Relaxed structures from a DFT study of randomly placed interstitial C atoms in TiSi2 (Fddd); 6.2 per 100 lattice sites

They can include metastable forms, forms that only their symmetry keeps from distorting, and reference structures, such as a clean host or a free molecule. Many lattices were held, and may come from another functional. Learned potentials proposed many of the starting structures, and made any amorphous part.

A periodic cell (13 C, 140 Si and 70 Ti atoms), relaxed in PBEsol with the lattice free:
223
Lattice="-4.6983 -12.1869 4.3598 4.6783 4.1194 13.2264 -11.7208 8.1452 4.4489" pbc="T T T"
Ti -3.478 -2.107 2.181
Si -1.131 -0.731 2.167
Si -3.512 0.708 2.198
Si -1.127 -3.304 2.271
Si -7.078 1.282 4.209
Ti -4.765 -8.096 4.267
Si -2.369 -6.764 4.279
Si -2.319 -1.355 4.333
Si -4.631 2.751 4.271
Si -4.683 -10.864 4.383
Ti -2.321 -4.053 4.389
Si -4.681 -2.701 4.37
Si -7.008 -1.291 4.402
Ti 0.04 -0.076 4.428
Ti -4.723 0.07 4.379
Si -2.369 1.303 4.387
Si -9.371 2.753 4.383
Si -9.339 5.386 4.375
Si -4.726 -5.404 4.489
Ti -7.013 -4.057 4.473
Ti -6.998 3.972 4.496
C -5.871 2.064 5.662
Si -3.505 -8.899 6.349
Si -1.042 -4.634 6.355
Si -3.602 -3.558 6.394
Si -3.393 -0.568 6.359
Si -5.903 -7.377 6.489
Ti -10.544 -2.015 6.484
Si -8.144 -0.705 6.507
Si -10.534 0.724 6.55
Si -1.224 0.757 6.549
Ti -12.938 2.13 6.539
Si -10.531 3.338 6.537
Ti -10.551 6.085 6.525
Ti -5.807 -10.078 6.643
Si -8.132 -8.778 6.601
Si -8.216 -3.326 6.617
Ti -5.789 -2.048 6.613
Ti -1.114 -1.992 6.6
Si -12.866 -0.699 6.563
Ti -8.134 2.029 6.564
Ti -3.574 2.028 6.631
Ti 1.188 2.096 6.594
Si -8.221 4.814 6.592
Ti -3.491 -6.182 6.658
Ti -8.247 -6.101 6.702
Si -5.885 -4.83 6.694
Si -1.181 3.391 6.702
Si -3.511 4.78 6.705
Ti -5.864 6.102 6.684
Si -10.466 -7.584 6.829
Si -10.621 -4.565 6.837
Si -5.766 0.546 6.822
Si 1.058 -0.4 6.914
Si -5.932 3.547 6.871
C -3.534 -2.043 7.564
C -4.661 -8.085 7.826
Si -11.766 -2.748 8.61
Si -9.33 -1.305 8.594
Ti -2.397 -8.031 8.743
Si -14.022 -1.304 8.701
Ti -11.671 -0.064 8.748
Si -9.357 1.258 8.745
Si -0.112 1.363 8.675
Si -11.725 2.696 8.703
Si 2.382 2.895 8.656
Ti -9.381 4.012 8.704
Si -11.642 5.379 8.728
Si -9.356 6.815 8.662
Ti -7.002 -8.109 8.844
Si -11.712 -5.4 8.849
Ti -14.05 -4.028 8.798
Ti -4.62 -3.974 8.775
Si -7.048 -2.744 8.786
Ti -7.052 -0.035 8.837
Ti -2.373 -0.043 8.777
Si -7.017 2.648 8.814
Si -9.376 -6.82 8.911
Si -7.04 -5.358 8.878
Ti -9.392 -3.989 8.904
Si -2.248 -2.774 8.923
Si -0.011 -1.305 8.87
Si -4.685 1.322 8.877
Si -2.382 2.758 8.865
Ti 0.015 4.026 8.897
Ti -4.69 4.073 8.922
Si -7.077 5.377 8.856
Si -2.354 5.382 8.892
Si -4.797 -9.603 8.99
Si -2.359 -5.295 8.965
Si -4.752 -1.274 8.972
Si -4.61 -6.598 9.054
C -10.526 -2.081 10.03
C 1.151 2.134 10.063
C -10.557 6.337 10.174
Si -13.03 0.536 10.725
Si -8.195 3.312 10.829
Si -12.865 -4.742 10.947
Si -5.937 -3.343 10.929
Ti -10.619 1.94 10.864
Si -10.527 4.554 10.924
Si -15.23 -3.288 11.023
Ti -12.867 -2.022 10.996
Ti -8.281 -2.038 10.989
Ti -3.51 -2.016 10.992
Si -1.146 -0.618 10.969
Si -8.24 0.697 11.012
Si -3.514 0.735 11.041
Ti -5.885 2.028 11.033
Si -5.915 4.806 11.043
Si -3.512 -7.39 11.081
Ti -5.882 -6.074 11.088
Ti -1.148 -6.031 11.06
Si -8.196 -4.792 11.068
Si -3.568 -4.742 11.09
Si -1.169 -3.27 11.081
Ti 1.094 -1.928 11.076
Si -5.919 -0.707 11.092
Ti -1.128 2.089 11.051
Si -3.531 3.35 11.076
Si -1.212 4.829 11.051
Ti -8.361 6.069 11.067
Ti -3.539 6.131 11.072
Si -5.891 7.444 11.053
Si -8.225 8.926 11.078
Si -10.645 -0.58 11.195
Si 1.203 0.604 11.2
Si -10.484 -3.536 11.271
Si 1.064 3.607 11.275
C -12.894 2.009 11.969
C -9.464 4.555 12.46
Si -4.787 -2.736 12.993
Si -2.273 -1.212 13.04
Si -9.344 2.677 12.961
Si 2.279 1.605 13.072
Si -2.369 -6.748 13.247
Si -9.402 -5.379 13.246
Si 0.023 -5.365 13.189
Si -4.722 -5.336 13.25
Ti -7.041 -4.032 13.224
Ti -2.406 -3.92 13.193
Si -14.08 -2.757 13.223
Si -11.771 -1.339 13.244
Si -7.102 -1.297 13.196
Si -7.063 1.322 13.211
Si -2.353 1.328 13.245
Si -4.736 2.763 13.214
Ti -11.666 4.04 13.226
Ti -7.192 4.137 13.191
Ti -2.366 4.11 13.23
Si -4.749 5.438 13.222
Si -0.035 5.448 13.234
Si -7.014 6.934 13.215
Ti -4.688 8.204 13.238
Ti -11.797 -4.075 13.268
Si -9.416 -2.655 13.257
Si -0.03 -2.677 13.251
Ti -9.436 0.047 13.251
Ti -4.665 -0.049 13.26
Ti 0.031 0.06 13.301
Si -11.751 1.174 13.27
Si -0.049 2.772 13.296
Ti 2.358 4.145 13.278
Si -2.373 6.923 13.253
Si -7.026 9.532 13.251
Ti -9.416 8.388 13.356
Si -9.227 5.898 13.609
C 2.32 0.046 14.182
C -3.436 -1.915 14.46
C -10.604 2.232 14.458
Si -1.154 -4.727 15.219
Si -3.711 -3.54 15.344
Si -8.277 -3.326 15.336
Ti -5.779 -1.955 15.304
Si -3.587 4.839 15.336
Si -1.192 -7.302 15.441
Ti -3.514 -6.01 15.431
Si -5.92 -4.767 15.43
Si 1.155 -3.254 15.367
Ti -10.57 -1.956 15.426
Ti -1.281 -2.027 15.435
Si -8.187 -0.675 15.427
Si -12.859 -0.618 15.368
Si -5.916 0.798 15.409
Ti -8.313 2.116 15.364
Ti -3.534 2.124 15.417
Si -5.906 3.407 15.376
Si -1.185 3.404 15.424
Ti -5.881 6.179 15.422
Ti -1.172 6.159 15.358
Si -3.521 7.474 15.441
Si -8.145 7.583 15.438
Si -5.844 8.941 15.447
Ti -8.265 10.262 15.407
Si -1.195 0.79 15.456
Si -8.218 4.798 15.503
Si 1.073 -0.707 15.597
Si -3.528 -0.402 15.585
Si -10.47 0.65 15.655
Si -10.659 3.676 15.669
C -2.346 -3.957 16.673
Si -7.079 -2.691 17.401
Si -9.26 6.718 17.435
Si -4.654 -1.247 17.509
Si -9.388 -1.228 17.627
Ti -7 -0.012 17.645
Si -4.686 1.333 17.612
Si -7.053 2.795 17.559
Ti -4.69 4.12 17.577
Si -6.998 5.437 17.63
Ti -7.081 8.215 17.646
Si -7.039 10.968 17.612
Ti -4.683 -3.946 17.675
Ti -11.769 0.102 17.697
Si -9.369 1.438 17.659
Ti -9.387 4.149 17.697
Si -2.438 -5.487 17.826
Si -2.381 -2.442 17.801
C -5.892 -1.966 18.877
Ti -8.129 -1.948 19.787
Si -10.546 -0.643 19.822
Si -8.275 0.761 19.755
Ti -10.578 2.118 19.835

A periodic cell (13 C, 140 Si and 70 Ti atoms), relaxed in PBEsol with the lattice free:
223
Lattice="-11.7607 -4.0577 0.0103 2.3584 -12.2135 8.7785 -2.3761 8.1518 13.187" pbc="T T T"
Ti -10.577 -6.095 2.249
Si -8.218 -4.749 2.227
Si -10.571 -3.309 2.194
Si -5.86 -3.324 2.214
Ti -8.215 -1.987 2.197
Ti -3.514 -1.986 2.223
Si -5.877 -0.669 2.196
Si -1.158 -0.692 2.198
Si -1.181 -3.328 2.288
Si -2.397 -6.867 4.198
Si -11.692 -1.265 4.151
Si -2.308 1.241 4.158
Si -7.042 -6.78 4.374
Si -4.696 -5.377 4.387
Si -9.41 -5.32 4.375
Si 0.092 -5.204 4.371
Ti -2.289 -4.139 4.449
Ti -11.77 -3.951 4.417
Ti -7.045 -4.027 4.371
Si -9.408 -2.698 4.359
Si -4.678 -2.72 4.361
Si 0.016 -2.678 4.419
Si -2.336 -1.288 4.395
Si -7.064 -1.228 4.376
Ti -4.715 0.112 4.387
Ti -9.401 -8.075 4.452
C -1.106 -6.125 5.608
C -1.162 2.07 5.566
Ti -5.912 -10.159 6.521
Si -3.534 -8.806 6.526
Si -5.898 -7.462 6.492
Ti -8.25 -6.087 6.508
Ti -3.431 -6.1 6.48
Si -5.891 -4.73 6.512
Si -8.272 -3.352 6.515
Ti -10.653 -1.976 6.543
Ti -5.897 -2.025 6.486
Si -3.52 -0.718 6.535
Si -10.666 0.742 6.517
Ti -3.559 2.054 6.464
Ti -1.176 -10.187 6.604
Si 1.224 -8.857 6.581
Si -8.235 -8.844 6.609
Si -10.587 -7.381 6.623
Si -10.539 -4.755 6.587
Si -3.573 -3.349 6.568
Ti -1.179 -2.014 6.565
Si -8.27 -0.683 6.558
Si -8.198 -11.496 6.655
Ti -10.637 -10.137 6.665
Si -1.042 0.567 6.75
Si -1.245 3.603 6.713
Si -1.056 -7.611 6.814
Si -1.25 -4.608 6.798
Si -5.822 0.533 6.778
Si -4.635 -9.637 8.524
Si -4.771 -6.648 8.484
Si -7.034 -5.523 8.54
Si -7.2 -2.503 8.526
Si -9.496 1.322 8.603
Si -2.287 2.486 8.552
Si 0.046 -9.49 8.701
Ti -2.422 -8.124 8.737
Si -2.365 -2.773 8.723
Si -4.773 -1.36 8.682
Ti -2.345 -0.047 8.682
Si -4.729 1.45 8.719
Si -7.028 2.785 8.697
Si -9.341 -14.939 8.777
Si -7.024 -13.529 8.774
Si -2.339 -13.511 8.837
Ti -9.398 -12.175 8.77
Ti -4.697 -12.202 8.787
Ti 0.021 -12.178 8.812
Si -7.053 -10.852 8.752
Si -2.336 -10.878 8.751
Si -9.379 -9.416 8.779
Ti -6.995 -8.109 8.769
Si -9.374 -6.807 8.763
Si 0.011 -6.766 8.83
Si -11.723 -5.373 8.757
Si -2.393 -5.411 8.766
Ti -4.791 -4.059 8.761
Ti 0.013 -4.055 8.806
Ti -9.341 -4.036 8.816
Si -11.695 -2.713 8.816
Si -9.462 -1.229 8.789
Ti -7.139 0.099 8.839
Ti -11.819 0.012 8.871
Ti -4.647 4.067 8.868
C -4.764 -8.137 9.739
C -7.102 -4.019 9.716
C -2.34 3.949 9.759
C -8.3 2.048 10.049
Si -3.763 0.325 10.57
Ti 1.204 -10.159 10.839
Si -1.025 -8.776 10.766
Ti -3.597 -2.11 10.849
Si -8.155 -12.873 10.865
Si -5.914 -11.402 10.87
Si -1.232 -11.447 10.879
Ti -3.571 -9.94 10.869
Si -10.566 -8.794 10.945
Si -3.492 -7.219 10.882
Ti -10.559 -6.056 10.937
Ti -5.911 -6.12 10.92
Ti -1.217 -6.076 10.916
Si -3.569 -4.752 10.94
Si -1.203 -3.379 10.922
Si -1.2 -0.671 10.873
Ti -1.257 2.114 10.887
Si -10.545 -11.478 10.951
Ti -8.226 -10.141 10.962
Si -8.256 -7.358 10.973
Si -10.585 -3.32 11.008
Ti -8.23 -2.097 10.974
Si -5.937 -0.818 10.955
Si -10.578 -0.718 11.039
Ti -10.52 2.026 11.029
Ti -5.843 2.023 11.026
Si -5.879 -3.38 11.127
Si -5.874 4.824 11.077
Ti -3.501 6.124 11.086
Si -6.032 -8.799 11.171
Si -8.255 -4.787 11.208
Si -8.148 0.543 11.231
Si -12.89 0.772 11.214
Si -3.595 3.534 11.228
Si -8.301 3.531 11.275
C -3.581 1.687 11.7
C -3.265 -8.315 12.31
Si -2.07 -9.587 12.881
Si 0.081 -5.567 12.936
Si -2.329 -1.445 12.934
Si -4.746 -10.892 12.98
Si -4.681 -5.543 13.002
Si -0.073 -2.609 12.952
Ti -7.051 -12.154 13.129
Si -9.41 -10.905 13.143
Ti 0.052 -8.209 13.141
Ti -11.841 -4.063 13.126
Si -4.708 -2.502 13.051
Ti -4.615 0.107 13.106
Si -2.34 1.776 13.074
Ti -9.5 -8.111 13.207
Si -2.311 -6.87 13.225
Si -7.152 -6.815 13.244
Ti -2.401 -4.108 13.172
Si -9.43 -2.763 13.242
Si -11.751 -1.3 13.18
Si -7.078 -1.315 13.225
Si -7.048 1.376 13.234
Ti -11.751 4.088 13.241
Si -9.411 5.422 13.239
Si -7.202 -9.436 13.264
Si -9.481 -5.404 13.274
Ti -6.997 -4.051 13.33
Ti -9.416 0 13.266
Si -11.698 1.371 13.308
Si -9.412 2.73 13.286
Ti -7.012 4.084 13.286
Ti -2.346 4.231 13.338
Si -4.705 5.462 13.268
Si -2.342 6.895 13.254
Ti -4.88 -8.124 13.389
Si -4.735 2.829 13.385
C -2.493 0.179 13.982
C -0.055 -4.09 14.164
C -4.677 -4.045 14.185
C -3.47 -10.21 14.373
Ti -5.832 -10.16 15.297
Ti -10.625 -10.097 15.331
Si -1.204 -7.422 15.344
Si -12.826 -0.608 15.293
Si -5.907 0.649 15.303
Si -8.255 -8.841 15.426
Ti -3.569 -6.068 15.398
Si -10.609 -4.873 15.389
Si -8.281 -3.347 15.448
Ti -1.154 -2.275 15.414
Ti -10.706 -2.085 15.426
Ti -5.823 -2.111 15.4
Si -8.248 -0.74 15.413
Si -1.176 0.196 15.359
Si -10.559 0.727 15.448
Ti -3.435 1.926 15.352
Ti -8.207 2.04 15.412
Si -3.521 -8.646 15.508
Si -5.972 -7.357 15.517
Ti -8.267 -6.093 15.463
Si -3.538 -0.824 15.496
Si -5.883 3.38 15.483
Si -10.546 -7.425 15.627
Si -1.248 -4.851 15.602
Si -5.943 -4.798 15.648
Si -3.488 -3.38 15.628
C -1.34 1.761 16.288
Si -0.083 -6.665 17.439
Ti -7.044 0.022 17.546
Si -9.425 -9.442 17.635
Si -11.797 -5.367 17.62
Ti -9.473 -4.063 17.602
Si -7.07 -2.76 17.604
Si -9.452 -1.289 17.562
Si -4.725 -1.306 17.648
Ti -2.385 0.126 17.647
Ti -7.03 -8.214 17.692
Si -4.7 -6.863 17.689
Si -9.362 -6.83 17.715
Si -7.114 -5.427 17.726
Si -2.42 -5.407 17.737
Ti -4.71 -4.069 17.725
Ti -0.01 -4.104 17.717
Si -2.306 -2.749 17.723
Si -11.761 -2.695 17.777
Si -10.548 -8.88 19.843
Ti -10.596 -6.074 19.798
Ti -5.876 -6.093 19.843
Si -8.259 -4.751 19.804
Si -1.168 -3.356 19.849
Si -5.923 -3.348 19.804
Si -8.248 -7.416 19.853
Si -3.529 -4.774 19.878

A periodic cell (13 C, 140 Si and 70 Ti atoms), relaxed in PBEsol with the lattice free:
223
Lattice="-11.7201 -0.0361 -4.3977 -2.373 -12.1677 8.7705 -2.3412 8.1729 13.2547" pbc="T T T"
Si -10.548 0.717 -2.221
Ti -10.506 -2.056 -2.135
Si -8.217 -0.733 -2.134
Si -11.831 -2.548 -0.197
Si -9.389 -1.307 0.02
Ti -7.046 -0.009 0.035
Ti -2.302 0.004 0.038
Ti -11.761 0.092 0.026
Si -9.39 1.318 -0.009
Ti -9.478 -4.093 0.054
Si -7.039 -2.768 0.1
Si -4.683 -1.322 0.083
C -11.739 -4.113 0.911
Si -12.924 -7.452 2.073
Ti -10.583 -6.03 2.07
Ti -12.9 -2.119 2.122
Si -10.559 -0.75 2.139
Si -3.585 0.726 2.131
Ti -5.916 2.157 2.147
Si -8.204 -4.773 2.175
Si -5.851 -3.341 2.234
Ti -8.239 -2.017 2.211
Ti -3.498 -2.014 2.223
Si -5.867 -0.665 2.215
Si -8.219 0.795 2.15
Ti -10.62 2.053 2.185
Si -12.992 -4.815 2.296
Si -10.525 -3.316 2.324
Si -1.21 -0.669 2.281
Si -12.847 0.495 2.389
Si -11.637 -9.667 4.125
Si -11.841 -6.607 4.081
Si -2.408 1.346 4.207
Ti -9.444 -8.146 4.324
Si -9.412 -5.415 4.302
Ti -11.766 -4.068 4.348
Si -11.788 -1.381 4.307
Ti -9.382 0.001 4.266
Si -4.679 2.799 4.345
Si -7.06 -6.795 4.392
Si -4.687 -5.362 4.378
Ti -7.061 -4.055 4.37
Ti -2.277 -4.045 4.389
Si -9.361 -2.733 4.441
Si -4.693 -2.713 4.382
Si -7.024 -1.295 4.356
Si -2.4 -1.235 4.419
Ti -4.69 0.066 4.402
Si -11.764 1.377 4.379
Si -7.035 1.36 4.367
Ti -11.669 4.056 4.436
Si -9.456 2.718 4.459
C -11.786 -8.113 5.25
C -1.219 2.086 5.662
Si -10.512 -4.66 6.342
Si -13.098 -3.674 6.321
Si -10.651 0.357 6.285
Si -12.902 -0.632 6.4
Si -12.979 4.556 6.423
Ti -10.617 -10.171 6.511
Si -8.185 -8.826 6.512
Ti -8.299 -6.094 6.528
Ti -3.535 -6.083 6.547
Si -5.886 -4.765 6.524
Si -3.561 -3.331 6.527
Ti -5.898 -2.006 6.547
Si -8.212 -0.671 6.484
Si -5.814 3.342 6.503
Si -8.248 -11.476 6.636
Ti -5.88 -10.148 6.604
Si -3.527 -8.842 6.597
Si -10.421 -7.712 6.553
Si -5.908 -7.394 6.595
Ti -12.857 -6.213 6.553
Si -8.202 -3.35 6.56
Ti -10.727 -2.117 6.559
Si -3.553 -0.694 6.584
Si -5.887 0.783 6.613
Ti -8.287 1.974 6.567
Ti -3.49 2.077 6.604
Si -10.504 3.437 6.593
Si -12.936 -8.882 6.656
Ti -12.828 1.98 6.679
Si -8.25 4.507 6.687
Ti -10.478 6.104 6.736
Si -1.306 3.588 6.86
C -10.76 -6.175 7.514
C -13.011 -2.212 7.486
C -10.621 1.723 7.487
C -12.842 5.998 7.648
C -6.907 4.326 8.019
Si -9.324 -9.613 8.523
Si -9.356 -1.453 8.487
Si -2.335 -10.879 8.733
Si -14.102 -9.372 8.674
Si -4.713 -9.412 8.748
Ti -2.29 -8.09 8.745
Si -4.729 -6.808 8.747
Si -7.031 -5.309 8.69
Ti -9.491 -4.013 8.725
Ti -4.734 -4.036 8.709
Si -7.055 -2.71 8.724
Si -2.402 -2.712 8.688
Si -4.736 -1.286 8.743
Si -7.04 -10.841 8.775
Ti -7.157 -8.093 8.772
Ti -11.697 -8.034 8.812
Si -14.1 -6.819 8.786
Si -9.292 -6.504 8.823
Si -2.454 -5.408 8.806
Ti -14.138 -4.002 8.755
Ti -7.168 0.044 8.761
Ti -2.431 0.034 8.788
Ti -11.612 0.112 8.845
Si -14.04 1.269 8.821
Si -4.742 1.34 8.823
Ti -13.969 4.141 8.817
Si -2.35 5.457 8.836
Si -11.869 -5.289 8.941
Si -11.771 -2.7 8.942
Si -9.331 1.661 8.874
Si -2.395 2.735 8.89
Ti -4.726 4.134 8.868
Si -14.067 -1.299 8.974
Si -7.068 2.699 9.035
Si -11.698 2.801 8.98
Ti -9.287 4.189 8.996
Si -9.339 6.828 8.992
Si -11.61 5.384 9.068
Si -14.065 6.85 9.064
Si -6.859 5.705 9.256
C -9.501 -8.146 9.733
C -9.452 -0.018 9.757
Ti -3.517 -10.115 10.873
Si -5.879 -8.809 10.934
Si -12.991 -7.352 10.933
Si -3.552 -7.382 10.922
Ti -5.93 -6.056 10.897
Si -8.192 -4.713 10.87
Si -3.623 -4.741 10.911
Si -5.916 -3.321 10.898
Ti -3.489 -2.022 10.931
Ti -8.284 -1.921 10.87
Si -5.843 -0.666 10.894
Ti -10.557 -6.101 10.976
Si -10.587 -3.351 10.999
Si -12.882 0.711 11.047
Si -3.522 0.76 11.026
Si -12.945 -4.734 11.105
Ti -12.901 -2.035 11.109
Ti -10.516 1.994 11.101
Ti -5.865 2.043 11.107
Si -12.894 3.414 11.051
Si -3.539 3.366 11.077
Si -10.666 -8.827 11.171
Si -8.174 -7.336 11.175
Si -10.616 -0.734 11.225
Si -8.172 3.381 11.17
Si -10.506 4.773 11.226
Si -5.807 4.752 11.193
Ti -8.213 6.129 11.215
Ti -3.398 6.116 11.157
Si -5.825 7.459 11.185
Si -8.171 0.748 11.256
Si -4.642 -5.535 12.963
Si -4.8 -2.562 12.955
Si -7.026 -1.262 13.012
Si -13.996 2.554 12.999
Si -11.797 -6.799 13.05
Si -9.274 -5.293 13.053
Si -9.386 -2.774 13.064
Ti -4.7 -8.12 13.2
Ti -9.434 -7.996 13.249
Si -14.068 -5.417 13.239
Ti -7.018 -3.984 13.213
Ti -14.069 -0.028 13.206
Ti -4.681 -0.004 13.224
Si -11.688 1.275 13.246
Si -6.994 -6.72 13.251
Ti -11.632 -4.13 13.315
Si -14 -2.762 13.322
Si -11.741 -1.36 13.333
Si -9.388 2.741 13.302
Si -4.669 2.799 13.263
Ti -7.024 4.087 13.334
Si -4.665 5.429 13.306
Ti -9.342 -0.068 13.367
Si -6.987 1.308 13.372
C -4.681 -4.042 14.167
C -10.467 -6.041 14.491
C -8.198 -2.005 14.481
Si -15.116 -4.626 15.285
Si -5.912 -7.307 15.401
Ti -3.571 -5.96 15.381
Ti -5.904 -2.077 15.404
Ti -15.25 -2.022 15.392
Ti -10.455 -2.006 15.449
Si -12.906 -0.612 15.379
Ti -3.512 2.037 15.379
Si -3.49 4.8 15.41
Ti -8.27 -6.115 15.506
Si -12.856 -3.32 15.466
Si -3.578 -0.735 15.474
Si -5.847 0.711 15.469
Si -10.581 0.787 15.463
Ti -8.205 2.076 15.479
Si -5.83 3.39 15.482
Si -5.896 -4.777 15.626
Si -3.493 -3.282 15.617
Si -10.597 -4.589 15.729
Si -8.116 -3.499 15.683
Si -8.261 -0.497 15.685
Ti -14.073 -4.091 17.644
Si -11.687 -2.719 17.65
Si -4.722 -1.267 17.632
Si -4.695 1.37 17.602
Ti -4.696 -4.021 17.711
Si -7.011 -2.655 17.712
Si -9.366 -1.298 17.683
Ti -7.027 0.069 17.708
Si -7.019 -5.308 17.8
Ti -9.356 -3.966 17.782
Si -5.862 -3.285 19.877
